Relaxed surfaces of AuBiAg5Ta5Se4Te20Cs12 (F222)

Miller indices refer to the conventional cell with roughly a = 6.5 Å, b = 45.3 Å, c = 26.6 Å. A slab's termination, or an adsorbate's site, needn't be the most stable one. Unless it was free, the lattice is the bulk crystal's, which may come from another functional.

A (012) slab (10 Ag, 2 Au, 2 Bi, 24 Cs, 8 Se, 10 Ta and 40 Te atoms), relaxed in r2SCAN with the first 66 atoms held:
96
Lattice="6.4709 0 0 -3.2354 47.8207 0 0 0 34.1008" pbc="T T F"
Te 1.78 5.007 12.407
Cs 0.006 27.316 12.585
Cs 4.888 15.188 12.86
Te 4.713 2.045 13.287
Se 1.529 13.065 13.259
Ta -1.618 31.515 13.261
Ag 1.618 31.5 13.266
Te 3.089 25.157 13.508
Cs -1.618 47.517 13.683
Se 4.942 10.232 14.084
Cs 0 35.679 14.083
Ag 0 3.977 14.318
Ta 3.235 3.955 14.325
Te 3.368 33.413 14.324
Te 0.146 22.205 14.368
Te 1.758 45.323 14.61
Cs 3.23 19.889 14.749
Cs 1.583 8.227 14.888
Te -0.155 30.48 15.179
Te 4.691 5.872 15.377
Ag -1.618 24.112 15.418
Ta 1.618 24.112 15.418
Te -1.78 42.352 15.459
Te -0.155 17.744 15.657
Cs 1.583 39.998 15.948
Cs 3.23 28.336 16.087
Te 1.758 2.901 16.225
Te 3.368 14.811 16.512
Te 0.146 26.02 16.468
Ag 0 44.247 16.518
Ta 3.235 44.27 16.511
Cs 0 12.546 16.753
Se -1.529 37.993 16.752
Cs 4.853 0.707 17.152
Te 3.089 23.068 17.328
Te -1.758 46.179 17.549
Ag 1.618 16.725 17.57
Ta 4.853 16.71 17.574
Se 1.529 35.159 17.577
Te 3.103 10.506 17.766
Cs -1.583 33.037 17.976
Cs 0.006 20.909 18.251
Te 1.78 43.217 18.429
Te 0.155 7.572 18.62
Te 3.39 18.612 18.636
Bi 0 37.003 18.628
Au 3.235 37.003 18.628
Te 1.78 30.788 18.828
Cs 3.241 5.276 19.006
Cs -1.583 40.969 19.281
Te -0.133 15.679 19.49
Ta 1.618 9.475 19.682
Ag 4.853 9.46 19.686
Te -1.758 27.826 19.708
Se 1.529 38.846 19.679
Te -0.146 3.117 19.928
Cs 1.618 25.477 20.104
Cs 3.235 13.639 20.503
Se -1.529 36.012 20.505
Te 0.133 11.373 20.745
Ta 3.235 29.735 20.745
Ag 0 29.758 20.739
Te 3.382 0.165 20.788
Cs 3.23 45.67 21.169
Cs 1.583 34.007 21.309
Te 3.081 8.44 21.6
Te 1.843 19.367 8.167
Te 4.78 16.478 9.061
Cs 1.653 14.251 9.606
Ag 0.066 18.403 10.094
Ta 3.298 18.388 10.083
Se 5.064 12.271 10.269
Au 3.243 10.749 10.622
Cs 1.508 22.256 10.683
Se 1.419 9.277 11.138
Te 4.742 20.329 11.148
Te -0.162 32.612 11.413
Cs 4.829 7.287 11.669
Te 1.828 17.387 12.042
Te 3.385 29.588 12.204
Bi 0.006 11.246 12.308
Ag 1.61 2.064 21.844
Te -1.776 31.657 21.811
Ta 4.851 2.074 21.855
Te -0.237 43.482 22
Cs 0 6.238 22.401
Te 1.77 28.653 22.6
Te 3.28 40.5 22.776
Te 3.374 3.973 22.906
Cs 0.048 38.546 23.081
Te 6.314 1.025 23.762
Ta -1.737 42.417 23.893
Ag 1.508 42.38 23.911
Cs -0.04 46.568 24.54
Te 3.261 44.302 24.967
Te -0.299 41.348 25.773
